Relaxed structures from a DFT study of an adlayer of iPr-amd on Al/Co-terminated CoAl(110)

They can include metastable forms and reference structures, such as a clean host or a free molecule. Learned potentials proposed many of the starting structures, and made any amorphous part.

A slab (Al56C16Co56H34N4), relaxed in rev-vdW-DF2 with the first 56 atoms held:
166
Lattice="13.9062 0 0 -4.6354 11.472 0 0 0 27.5" pbc="T T F"
Al 0 0 6
Al 6.953 0 6
Co 4.635 0.819 6
Co 11.589 0.819 6
Al 2.318 1.639 6
Al 9.271 1.639 6
Co 0 2.458 6
Co 6.953 2.458 6
Al 4.635 3.278 6
Al 11.589 3.278 6
Co 2.318 4.097 6
Co 9.271 4.097 6
Al 0 4.917 6
Al 6.953 4.917 6
Co -2.318 5.736 6
Co 4.635 5.736 6
Al 2.318 6.555 6
Al 9.271 6.555 6
Co 0 7.375 6
Co 6.953 7.375 6
Al -2.318 8.194 6
Al 4.635 8.194 6
Co 2.318 9.014 6
Co 9.271 9.014 6
Al 0 9.833 6
Al 6.953 9.833 6
Co -2.318 10.653 6
Co 4.635 10.653 6
Al 3.477 0 8.007
Al 10.43 0 8.007
Co 1.159 0.819 8.007
Co 8.112 0.819 8.007
Al 5.794 1.639 8.007
Al 12.747 1.639 8.007
Co 3.477 2.458 8.007
Co 10.43 2.458 8.007
Al 1.159 3.278 8.007
Al 8.112 3.278 8.007
Co -1.159 4.097 8.007
Co 5.794 4.097 8.007
Al 3.477 4.917 8.007
Al 10.43 4.917 8.007
Co 1.159 5.736 8.007
Co 8.112 5.736 8.007
Al -1.159 6.555 8.007
Al 5.794 6.555 8.007
Co 3.477 7.375 8.007
Co 10.43 7.375 8.007
Al 1.159 8.194 8.007
Al 8.112 8.194 8.007
Co -1.159 9.014 8.007
Co 5.794 9.014 8.007
Al -3.477 9.833 8.007
Al 3.477 9.833 8.007
Co 1.159 10.653 8.007
Co 8.112 10.653 8.007
Al 6.957 0.008 10.004
Co 4.649 0.834 9.966
Co 11.608 0.817 10.007
Al 2.318 1.635 10.016
Al 9.259 1.638 9.995
Co 6.941 2.48 10.016
Al 4.637 3.284 10.004
Al 11.592 3.276 9.996
Co 2.309 4.083 9.972
Co 9.251 4.105 10.021
Al 0.002 4.911 10.002
Co -2.306 5.749 9.966
Co 4.647 5.742 10.007
Al 2.307 6.557 9.994
Al 9.271 6.562 10.025
Co 0.001 7.369 9.986
Al -2.318 8.197 10.006
Al 4.627 8.197 10.005
Co 2.315 9.021 9.987
Co 9.261 9.028 10.017
Al 0.01 9.828 9.994
Al 6.95 9.828 10.011
Co 4.625 10.647 9.971
Co -2.33 10.653 10.023
Co 0.008 2.422 10.051
Al 6.966 4.918 10.064
Co 6.956 7.344 10.053
Al -4.622 11.469 10.063
Co 8.099 0.827 11.937
Co 3.486 2.47 11.92
Co 10.399 2.455 11.89
Co -1.139 4.103 11.92
Co 1.14 5.738 11.932
Co 3.432 7.385 11.909
Co 10.462 7.39 11.938
Co -1.141 9.007 11.909
Co 5.771 9.015 11.92
Co 1.178 10.655 11.922
Al 3.552 0.002 11.965
Co 5.809 4.086 11.982
Al 3.416 4.926 11.999
Al 10.495 4.917 11.972
Co 8.137 10.64 11.988
Al 5.738 11.47 12.008
Co 1.213 0.797 12.1
Al 5.81 1.641 12.118
Al 1.154 3.283 12.103
Co 8.146 5.725 12.105
Al -1.144 6.56 12.128
Al 1.15 8.198 12.133
Al 8.111 8.202 12.1
Al 3.468 9.836 12.129
Al 12.664 1.674 12.203
Al 5.704 6.592 12.181
Al -3.469 9.792 12.247
Al 8.108 3.245 12.279
N 12.91 0.33 13.633
N 5.903 5.258 13.623
N 8.248 4.597 13.79
N -3.296 11.111 13.771
C 0.386 0.636 13.958
C 7.277 5.578 13.958
H -1.472 10.211 14.051
H 10.042 3.689 14.172
H 4.027 4.62 14.181
H 6.437 11.082 14.226
H 10.405 6.289 14.43
H 3.509 1.292 14.484
C 4.921 4.976 14.732
C -2.146 10.828 14.696
C 9.377 4.366 14.754
C 7.329 11.47 14.758
H 11.236 2.036 14.927
H 1.567 2.185 14.915
H -0.175 2.485 14.895
H 4.229 7.04 14.876
H 8.44 7.142 14.905
H 6.695 7.438 14.857
C 0.589 1.705 15.014
H 5.697 2.966 15.021
C 7.46 6.663 14.999
H 8.23 9.516 15.018
C 3.346 0.502 15.238
C 10.251 5.535 15.223
H -3.169 9.045 15.418
H 4.336 0.096 15.497
H 11.246 5.138 15.483
C 4.443 6.186 15.54
C 11.474 1.187 15.585
H 8.316 2.666 15.617
C 5.347 3.817 15.624
C 7.829 10.332 15.636
C -2.598 9.896 15.819
C 8.864 3.561 15.947
H 0.504 1.293 16.036
H 3.503 5.916 16.045
H 7.362 6.27 16.027
H 10.549 0.893 16.105
H 2.918 0.958 16.142
H 9.844 6.035 16.113
H 4.49 3.485 16.232
H 7 9.936 16.242
H 12.196 1.515 16.346
H 6.147 4.112 16.317
H 5.157 6.501 16.313
H -1.709 9.503 16.335
H 8.614 10.67 16.327
H 9.717 3.244 16.564
H 8.204 4.17 16.582
H -3.215 10.422 16.561

A slab (Al56C16Co56H34N4), relaxed in rev-vdW-DF2 with the first 56 atoms held:
166
Lattice="13.9062 0 0 -4.6354 11.472 0 0 0 27.5" pbc="T T F"
Al 0 0 6
Al 6.953 0 6
Co 4.635 0.819 6
Co 11.589 0.819 6
Al 2.318 1.639 6
Al 9.271 1.639 6
Co 0 2.458 6
Co 6.953 2.458 6
Al 4.635 3.278 6
Al 11.589 3.278 6
Co 2.318 4.097 6
Co 9.271 4.097 6
Al 0 4.917 6
Al 6.953 4.917 6
Co -2.318 5.736 6
Co 4.635 5.736 6
Al 2.318 6.555 6
Al 9.271 6.555 6
Co 0 7.375 6
Co 6.953 7.375 6
Al -2.318 8.194 6
Al 4.635 8.194 6
Co 2.318 9.014 6
Co 9.271 9.014 6
Al 0 9.833 6
Al 6.953 9.833 6
Co -2.318 10.653 6
Co 4.635 10.653 6
Al 3.477 0 8.007
Al 10.43 0 8.007
Co 1.159 0.819 8.007
Co 8.112 0.819 8.007
Al 5.794 1.639 8.007
Al 12.747 1.639 8.007
Co 3.477 2.458 8.007
Co 10.43 2.458 8.007
Al 1.159 3.278 8.007
Al 8.112 3.278 8.007
Co -1.159 4.097 8.007
Co 5.794 4.097 8.007
Al 3.477 4.917 8.007
Al 10.43 4.917 8.007
Co 1.159 5.736 8.007
Co 8.112 5.736 8.007
Al -1.159 6.555 8.007
Al 5.794 6.555 8.007
Co 3.477 7.375 8.007
Co 10.43 7.375 8.007
Al 1.159 8.194 8.007
Al 8.112 8.194 8.007
Co -1.159 9.014 8.007
Co 5.794 9.014 8.007
Al -3.477 9.833 8.007
Al 3.477 9.833 8.007
Co 1.159 10.653 8.007
Co 8.112 10.653 8.007
Co 4.646 0.803 10.018
Co 11.601 0.805 10.021
Al 2.325 1.639 10.026
Al 9.279 1.636 10.021
Co 0.001 2.442 10.032
Co 6.953 2.442 10.024
Al 4.641 3.274 10.006
Al 11.595 3.274 10.005
Co 2.331 4.102 9.971
Co 9.286 4.103 9.961
Al -0.002 4.919 9.994
Al 6.951 4.921 9.991
Co -2.317 5.732 9.978
Co 4.637 5.734 9.978
Al 2.318 6.554 9.987
Al 9.27 6.555 9.987
Co -0.009 7.37 9.967
Co 6.944 7.371 9.968
Al -2.322 8.188 10.005
Al 4.632 8.189 10.005
Co 2.324 9.031 10.01
Co 9.276 9.031 10.009
Al -0.007 9.833 10.01
Al 6.945 9.835 10.011
Al 0.004 0.017 10.066
Al 6.956 0.013 10.066
Co -2.348 10.669 10.057
Co 4.605 10.669 10.057
Co 3.507 2.481 11.935
Co 10.458 2.475 11.93
Co -1.156 4.108 11.915
Co 5.803 4.111 11.91
Co 1.167 5.737 11.915
Co 8.117 5.737 11.915
Co 3.462 7.341 11.908
Co 10.413 7.335 11.908
Co -1.169 8.994 11.919
Co 5.783 8.994 11.921
Al 1.181 3.337 11.998
Al 8.148 3.337 11.97
Al 1.134 8.147 12.007
Al 8.085 8.148 12.007
Co 1.152 10.672 11.992
Co 8.106 10.685 11.984
Al 3.484 -0.001 12.1
Al 10.438 0.001 12.106
Co 1.16 0.876 12.116
Co 8.111 0.872 12.105
Al 3.494 4.924 12.115
Al 10.437 4.921 12.107
Al -1.164 6.548 12.111
Al 5.788 6.547 12.118
Al 5.761 1.654 12.245
Al -3.478 9.732 12.185
Al 3.48 9.744 12.192
Al 12.727 1.666 12.292
N 2.302 10.399 13.633
N 9.249 10.378 13.616
N 0.104 1.344 13.829
N 7.053 1.362 13.774
C 0.745 0.098 13.923
C 7.678 0.132 13.96
H 6.798 3.378 14.065
H 1.038 8.882 14.224
H 7.871 8.982 14.263
H -1.149 3.823 14.377
H 9.319 2.881 14.51
H 1.307 4.12 14.528
C 7.157 2.536 14.706
H 2.388 2.72 14.693
H 3.389 8.184 14.84
C 1.715 9.58 14.755
C 8.608 9.64 14.762
H -2.264 10.446 14.772
H 2.565 0.734 14.927
H 9.521 0.749 14.918
H 10.167 8.122 14.862
H 4.616 10.471 14.878
C 0.249 2.27 15.02
C -2.799 11.387 14.963
C 4.122 11.443 15.011
C 1.474 3.186 15.09
H 0.169 11.062 15.094
H 7.156 11.224 15.057
H 11.984 2.45 15.216
C -1.027 3.09 15.197
C 8.515 2.969 15.261
H 5.132 2.145 15.408
H 8.447 4.035 15.535
C 2.699 8.698 15.529
C 9.541 8.714 15.549
C 0.827 10.404 15.679
C 7.8 10.57 15.663
C 6.12 2.401 15.821
H 0.306 1.582 15.878
H 8.344 0.007 16.036
H -3.203 11.337 15.991
H 1.657 3.467 16.14
H -0.972 3.652 16.143
H 2.127 7.924 16.064
H 8.928 8.01 16.134
H 8.804 2.406 16.16
H 6.035 3.362 16.35
H -3.712 9.249 16.252
H 3.285 9.253 16.274
H 0.201 9.734 16.289
H 7.161 9.977 16.336
H 8.447 11.201 16.293
H 1.421 11.02 16.368
H 6.409 1.634 16.554

A slab (Al56C16Co56H34N4), relaxed in rev-vdW-DF2 with the first 56 atoms held:
166
Lattice="13.9062 0 0 -4.6354 11.472 0 0 0 27.5" pbc="T T F"
Al 0 0 6
Al 6.953 0 6
Co 4.635 0.819 6
Co 11.589 0.819 6
Al 2.318 1.639 6
Al 9.271 1.639 6
Co 0 2.458 6
Co 6.953 2.458 6
Al 4.635 3.278 6
Al 11.589 3.278 6
Co 2.318 4.097 6
Co 9.271 4.097 6
Al 0 4.917 6
Al 6.953 4.917 6
Co -2.318 5.736 6
Co 4.635 5.736 6
Al 2.318 6.555 6
Al 9.271 6.555 6
Co 0 7.375 6
Co 6.953 7.375 6
Al -2.318 8.194 6
Al 4.635 8.194 6
Co 2.318 9.014 6
Co 9.271 9.014 6
Al 0 9.833 6
Al 6.953 9.833 6
Co -2.318 10.653 6
Co 4.635 10.653 6
Al 3.477 0 8.007
Al 10.43 0 8.007
Co 1.159 0.819 8.007
Co 8.112 0.819 8.007
Al 5.794 1.639 8.007
Al 12.747 1.639 8.007
Co 3.477 2.458 8.007
Co 10.43 2.458 8.007
Al 1.159 3.278 8.007
Al 8.112 3.278 8.007
Co -1.159 4.097 8.007
Co 5.794 4.097 8.007
Al 3.477 4.917 8.007
Al 10.43 4.917 8.007
Co 1.159 5.736 8.007
Co 8.112 5.736 8.007
Al -1.159 6.555 8.007
Al 5.794 6.555 8.007
Co 3.477 7.375 8.007
Co 10.43 7.375 8.007
Al 1.159 8.194 8.007
Al 8.112 8.194 8.007
Co -1.159 9.014 8.007
Co 5.794 9.014 8.007
Al -3.477 9.833 8.007
Al 3.477 9.833 8.007
Co 1.159 10.653 8.007
Co 8.112 10.653 8.007
Al 6.947 0.001 10.03
Al 13.896 0.002 10.003
Co 11.572 0.834 10.019
Co 0.017 2.444 10.019
Al 4.642 3.277 10.03
Al 11.599 3.276 10.003
Co 2.319 4.08 10.033
Co 9.265 4.08 10.007
Al 0.004 4.912 10.005
Al 6.96 4.923 10.005
Co -2.308 5.74 9.968
Co 4.647 5.74 9.966
Al 2.315 6.557 9.99
Al 9.272 6.558 9.989
Co -0.002 7.37 9.977
Co 6.955 7.38 9.977
Al -2.319 8.192 9.989
Al 4.638 8.193 9.989
Co 2.306 9.01 9.966
Co 9.261 9.01 9.967
Al -0.007 9.827 10.005
Al 6.949 9.838 10.004
Co -2.312 10.67 10.007
Co 4.635 10.67 10.033
Co 4.609 0.836 10.06
Al 9.263 1.623 10.066
Al 2.326 1.655 10.065
Co 6.979 2.442 10.059
Co -1.149 4.11 11.918
Co 5.826 4.12 11.931
Co 1.164 5.747 11.912
Co 8.127 5.774 11.909
Co 3.477 7.375 11.908
Co 10.43 7.375 11.922
Co -1.174 8.976 11.91
Co 5.789 9.003 11.911
Co 1.127 10.629 11.932
Co 8.103 10.64 11.917
Co 1.143 0.85 11.967
Co 10.445 2.43 11.969
Al 3.503 4.973 11.997
Al 10.454 4.964 12
Al -3.5 9.786 12
Al 3.45 9.777 11.998
Co 8.119 0.772 12.138
Al 5.794 1.638 12.1
Al 12.747 1.639 12.116
Co 3.471 2.504 12.138
Al -1.157 6.554 12.11
Al 5.807 6.57 12.098
Al 1.146 8.18 12.099
Al 8.11 8.196 12.11
Al 8.129 3.377 12.201
Al -1.177 11.372 12.203
Al 1.124 3.304 12.273
Al 5.83 11.446 12.271
N 2.235 0.542 13.617
N 9.348 2.737 13.617
N 9.218 0.295 13.825
N 2.375 2.983 13.826
C 8.592 1.546 13.94
C 2.996 1.729 13.94
H 10.726 4.148 14.228
H -3.792 10.616 14.228
H 1.165 5.497 14.332
H 5.818 9.267 14.339
H 3.61 5.745 14.531
H 3.373 8.999 14.528
C 10.013 3.477 14.748
H 4.664 4.327 14.705
H 2.306 10.405 14.72
C -3.074 11.28 14.748
H 4.581 0.597 14.839
H 7 2.67 14.837
H 8.43 4.965 14.903
H -1.504 9.778 14.907
H 6.821 0.908 15.015
H 0.067 1.366 14.987
C 4.044 1.539 15.018
C 7.542 1.731 15.016
H 11.523 1.935 14.989
H 4.77 2.357 15.019
C 2.512 3.916 15.012
C 4.455 10.836 15.014
C 3.755 4.809 15.095
C 3.222 9.93 15.1
H 0.34 4.147 15.157
C 1.251 4.763 15.158
C 5.725 10.002 15.161
H 6.63 10.629 15.156
C 0.716 0.737 15.615
C 10.866 2.558 15.617
C 9.097 4.393 15.567
C -2.167 10.358 15.57
H 9.057 0.046 15.878
H 2.538 3.235 15.878
H 3.596 1.479 16.026
H 7.987 1.792 16.025
H 3.933 5.086 16.148
H 9.723 5.116 16.115
H 1.298 5.33 16.102
H 5.686 9.44 16.108
H -2.799 9.641 16.117
H 1.335 1.394 16.246
H 10.252 1.894 16.245
H 3.055 9.645 16.152
H 0.078 0.141 16.287
H 11.497 3.159 16.29
H 8.489 3.854 16.306
H -1.554 10.892 16.308

A slab (Al56C24Co56H51N6), relaxed in rev-vdW-DF2 with the first 56 atoms held:
193
Lattice="13.9062 0 0 -4.6354 11.472 0 0 0 27.5" pbc="T T F"
Al 0 0 6
Al 6.953 0 6
Co 4.635 0.819 6
Co 11.589 0.819 6
Al 2.318 1.639 6
Al 9.271 1.639 6
Co 0 2.458 6
Co 6.953 2.458 6
Al 4.635 3.278 6
Al 11.589 3.278 6
Co 2.318 4.097 6
Co 9.271 4.097 6
Al 0 4.917 6
Al 6.953 4.917 6
Co -2.318 5.736 6
Co 4.635 5.736 6
Al 2.318 6.555 6
Al 9.271 6.555 6
Co 0 7.375 6
Co 6.953 7.375 6
Al -2.318 8.194 6
Al 4.635 8.194 6
Co 2.318 9.014 6
Co 9.271 9.014 6
Al 0 9.833 6
Al 6.953 9.833 6
Co -2.318 10.653 6
Co 4.635 10.653 6
Al 3.477 0 8.007
Al 10.43 0 8.007
Co 1.159 0.819 8.007
Co 8.112 0.819 8.007
Al 5.794 1.639 8.007
Al 12.747 1.639 8.007
Co 3.477 2.458 8.007
Co 10.43 2.458 8.007
Al 1.159 3.278 8.007
Al 8.112 3.278 8.007
Co -1.159 4.097 8.007
Co 5.794 4.097 8.007
Al 3.477 4.917 8.007
Al 10.43 4.917 8.007
Co 1.159 5.736 8.007
Co 8.112 5.736 8.007
Al -1.159 6.555 8.007
Al 5.794 6.555 8.007
Co 3.477 7.375 8.007
Co 10.43 7.375 8.007
Al 1.159 8.194 8.007
Al 8.112 8.194 8.007
Co -1.159 9.014 8.007
Co 5.794 9.014 8.007
Al -3.477 9.833 8.007
Al 3.477 9.833 8.007
Co 1.159 10.653 8.007
Co 8.112 10.653 8.007
Co -0.001 2.441 9.945
Al 6.948 0 9.994
Co 11.586 0.808 9.987
Al 2.317 1.633 10.009
Al 9.272 1.657 9.991
Co 6.936 2.458 10.007
Al 11.588 3.289 9.974
Co 2.347 4.086 10.009
Co 9.287 4.133 9.993
Al 0.013 4.916 9.977
Al 6.954 4.913 10.016
Co 4.646 5.716 10.005
Al 2.334 6.56 9.972
Al 9.277 6.559 10.017
Co -0.016 7.379 9.996
Co 6.938 7.392 9.997
Al 4.64 8.199 10.036
Co 2.32 9.016 9.961
Co 9.255 9.02 10.025
Al -0.02 9.825 10.028
Co -2.318 10.637 10.007
Co 4.648 10.645 9.986
Al 9.247 11.465 10.042
Co 4.62 0.84 10.05
Al 4.629 3.274 10.068
Co -2.315 5.754 10.058
Al -2.333 8.181 10.066
Al 6.937 9.845 10.065
Co 8.126 0.825 11.895
Co 1.145 0.854 11.934
Co 10.462 2.522 11.911
Co -1.165 4.082 11.879
Co 1.246 5.745 11.863
Co 8.111 5.752 11.933
Co 3.456 7.349 11.925
Co 1.153 10.646 11.922
Al 12.736 1.675 11.994
Al 1.097 3.305 11.963
Al 8.179 3.286 11.998
Co 5.793 4.079 12.014
Al 5.771 6.529 12.039
Al 1.19 8.207 12.008
Al 8.038 8.22 12.031
Al 3.448 9.86 12.016
Al 10.38 0.091 12.067
Co 3.413 2.467 12.098
Al -0.998 6.464 12.113
Co 10.268 7.486 12.129
Co -1.257 8.997 12.052
Co 5.778 9.031 12.111
Al -3.555 9.925 12.061
Al -1.174 11.449 12.096
Al 5.852 1.591 12.155
Al 10.533 4.988 12.239
Co 7.996 10.643 12.169
Al 3.509 4.933 12.254
N -1.314 7.691 13.596
N 5.641 2.833 13.659
N 3.332 3.605 13.779
N 10.555 6.359 13.799
H 7.825 5.64 13.939
C -2.72 7.623 13.882
C 4.245 2.565 13.951
H 4.152 7.939 13.976
H 13.42 0.899 14.084
H 1.524 4.543 14.072
N 5.702 9.275 14.052
N 7.454 10.829 14.089
H 0.609 7.464 14.3
H 7.457 3.498 14.371
H 7.573 1.01 14.452
H 1.115 2.085 14.624
H 9.703 3.816 14.615
H 8.001 7.287 14.648
C 2.221 3.954 14.719
H -2.809 9.603 14.666
H 0.005 9.832 14.716
C 6.473 10.146 14.722
H 4.703 0.636 14.757
H 2.98 1.027 14.814
H 10.965 1.644 14.756
C 6.612 2.936 14.809
C 8.235 6.225 14.808
C -0.375 7.704 14.764
C 4.663 8.498 14.793
H 9.569 8.72 14.835
H 3.204 10.13 14.811
C 12.787 0.433 14.86
C 3.985 1.445 14.943
C -3.247 8.622 14.893
C 9.712 5.983 14.981
H 5.611 6.583 15.053
H -0.702 5.6 15.198
C 7.203 1.611 15.303
H 12.403 2.52 15.275
H 3.2 5.801 15.264
C 11.873 1.561 15.375
C 1.39 2.856 15.36
C 10.019 4.539 15.385
H 11.098 4.404 15.539
H 2.669 8.611 15.548
C -0.201 9.051 15.466
C 3.528 9.292 15.451
H -3.744 11.294 15.457
H 5.614 4.689 15.614
H 0.46 3.313 15.734
H 7.684 5.884 15.695
C -0.681 6.563 15.734
C 5.272 7.416 15.686
C 2.741 4.936 15.762
H 10.05 6.609 15.821
H 6.488 1.006 15.878
H -2.975 8.377 15.936
C 9.167 11.395 15.909
H 4.098 1.764 15.994
H 8.065 1.829 15.958
C 6.083 3.766 15.972
H 0.66 8.995 16.149
H -1.072 9.35 16.062
H 1.893 2.378 16.211
H -1.647 6.695 16.244
C 6.173 10.442 16.18
H 5.386 11.208 16.243
H 9.495 4.296 16.324
H 6.141 7.756 16.264
H 8.902 10.414 16.322
H 11.579 1.45 16.428
H 3.481 4.471 16.429
H 1.903 5.293 16.38
H 4.525 7.027 16.393
H 3.754 9.687 16.449
H 0.095 6.521 16.512
H 5.349 3.21 16.572
H 6.912 4.028 16.648
H -0.021 0.636 16.743
H 5.813 9.559 16.709
H 7.041 10.814 16.721

A slab (Al56C24Co56H51N6), relaxed in rev-vdW-DF2 with the first 56 atoms held:
193
Lattice="13.9062 0 0 -4.6354 11.472 0 0 0 27.5" pbc="T T F"
Al 0 0 6
Al 6.953 0 6
Co 4.635 0.819 6
Co 11.589 0.819 6
Al 2.318 1.639 6
Al 9.271 1.639 6
Co 0 2.458 6
Co 6.953 2.458 6
Al 4.635 3.278 6
Al 11.589 3.278 6
Co 2.318 4.097 6
Co 9.271 4.097 6
Al 0 4.917 6
Al 6.953 4.917 6
Co -2.318 5.736 6
Co 4.635 5.736 6
Al 2.318 6.555 6
Al 9.271 6.555 6
Co 0 7.375 6
Co 6.953 7.375 6
Al -2.318 8.194 6
Al 4.635 8.194 6
Co 2.318 9.014 6
Co 9.271 9.014 6
Al 0 9.833 6
Al 6.953 9.833 6
Co -2.318 10.653 6
Co 4.635 10.653 6
Al 3.477 0 8.007
Al 10.43 0 8.007
Co 1.159 0.819 8.007
Co 8.112 0.819 8.007
Al 5.794 1.639 8.007
Al 12.747 1.639 8.007
Co 3.477 2.458 8.007
Co 10.43 2.458 8.007
Al 1.159 3.278 8.007
Al 8.112 3.278 8.007
Co -1.159 4.097 8.007
Co 5.794 4.097 8.007
Al 3.477 4.917 8.007
Al 10.43 4.917 8.007
Co 1.159 5.736 8.007
Co 8.112 5.736 8.007
Al -1.159 6.555 8.007
Al 5.794 6.555 8.007
Co 3.477 7.375 8.007
Co 10.43 7.375 8.007
Al 1.159 8.194 8.007
Al 8.112 8.194 8.007
Co -1.159 9.014 8.007
Co 5.794 9.014 8.007
Al -3.477 9.833 8.007
Al 3.477 9.833 8.007
Co 1.159 10.653 8.007
Co 8.112 10.653 8.007
Co -0.001 2.441 9.945
Al 6.947 0 9.994
Co 4.62 0.839 10.05
Co 11.584 0.809 9.989
Al 2.316 1.632 10.009
Al 9.272 1.657 9.991
Co 6.936 2.457 10.008
Al 11.587 3.289 9.974
Co 2.347 4.086 10.008
Co 9.287 4.133 9.993
Al 0.013 4.916 9.977
Al 6.953 4.912 10.016
Co 4.644 5.715 10.004
Al 2.333 6.559 9.972
Al 9.276 6.559 10.017
Co -0.016 7.379 9.996
Co 6.938 7.391 9.996
Al 4.639 8.198 10.033
Co 2.319 9.015 9.961
Co 9.255 9.02 10.026
Al -0.021 9.825 10.028
Co -2.32 10.637 10.007
Co 4.648 10.645 9.987
Al 9.246 11.465 10.043
Al 4.628 3.273 10.068
Co -2.316 5.754 10.058
Al -2.334 8.181 10.066
Al 6.937 9.845 10.065
Co 8.127 0.824 11.896
Co 1.144 0.854 11.934
Co 10.462 2.524 11.912
Co -1.167 4.083 11.879
Co 1.244 5.745 11.864
Co 8.111 5.751 11.932
Co 3.456 7.347 11.923
Co 1.152 10.645 11.922
Al 12.737 1.675 11.994
Al 1.096 3.306 11.959
Al 8.179 3.286 11.999
Co 5.79 4.077 12.015
Al 5.772 6.525 12.035
Al 1.189 8.206 12.007
Al 8.036 8.219 12.031
Al 3.448 9.861 12.014
Al 10.381 0.092 12.077
Co 3.413 2.464 12.096
Al -0.999 6.465 12.116
Co 10.266 7.488 12.13
Co -1.258 8.997 12.052
Co 5.771 9.021 12.1
Al -3.559 9.927 12.064
Al -1.174 11.448 12.095
Al 5.851 1.589 12.153
Al 10.532 4.99 12.243
Co 7.987 10.638 12.17
Al 3.506 4.93 12.258
N -1.316 7.693 13.597
N 5.639 2.83 13.659
N 3.327 3.595 13.779
N 10.552 6.365 13.802
H 7.823 5.644 13.937
C -2.721 7.628 13.885
H 4.133 7.899 13.948
C 4.244 2.557 13.95
N 5.667 9.254 14.039
H 13.314 0.947 14.089
H 1.522 4.534 14.076
N 7.384 10.844 14.08
H 0.608 7.471 14.299
H 7.576 1.005 14.444
H 7.453 3.496 14.372
H 1.119 2.046 14.561
H 9.7 3.827 14.622
H 7.992 7.292 14.644
C 2.207 3.924 14.715
H -2.804 9.608 14.671
H -0.003 9.838 14.719
C 6.42 10.135 14.713
H 4.711 0.635 14.768
H 2.985 1.01 14.809
H 10.877 1.652 14.788
C 6.611 2.929 14.809
C 8.229 6.231 14.806
C -0.376 7.708 14.764
C 4.637 8.458 14.771
H 9.57 8.729 14.84
H 3.156 10.072 14.807
C 12.702 0.45 14.861
C 3.984 1.438 14.944
C -3.245 8.628 14.897
C 9.706 5.993 14.984
H 5.597 6.546 15.017
H -0.698 5.602 15.195
C 7.208 1.604 15.297
H 12.309 2.514 15.348
C 1.362 2.812 15.315
H 3.18 5.751 15.329
C 11.78 1.552 15.411
C 10.014 4.552 15.392
C 3.49 9.23 15.435
H -3.829 11.261 15.38
H 11.092 4.419 15.548
H 2.64 8.535 15.52
C -0.204 9.055 15.468
H 5.599 4.669 15.629
H 0.415 3.256 15.66
H 7.676 5.888 15.692
C -0.677 6.564 15.733
C 5.258 7.375 15.656
C 2.717 4.872 15.794
H 10.04 6.623 15.822
H 6.495 0.995 15.872
H -2.974 8.381 15.939
C 9.109 11.408 15.877
H 4.084 1.763 15.995
H 8.07 1.822 15.95
C 6.083 3.751 15.979
H 0.658 9.001 16.15
H -1.075 9.35 16.067
H 1.84 2.328 16.177
H -1.641 6.694 16.247
H 6.129 7.719 16.228
C 6.116 10.41 16.174
H 5.316 11.162 16.248
H 9.488 4.31 16.331
H 8.832 10.449 16.333
H 1.872 5.208 16.415
H 4.519 6.98 16.367
H 3.707 9.612 16.44
H 11.479 1.407 16.458
H 3.45 4.385 16.453
H 0.103 6.522 16.509
H 5.363 3.184 16.585
H 6.915 4.022 16.647
H -0.018 0.671 16.682
H 5.771 9.515 16.691
H 6.978 10.79 16.72
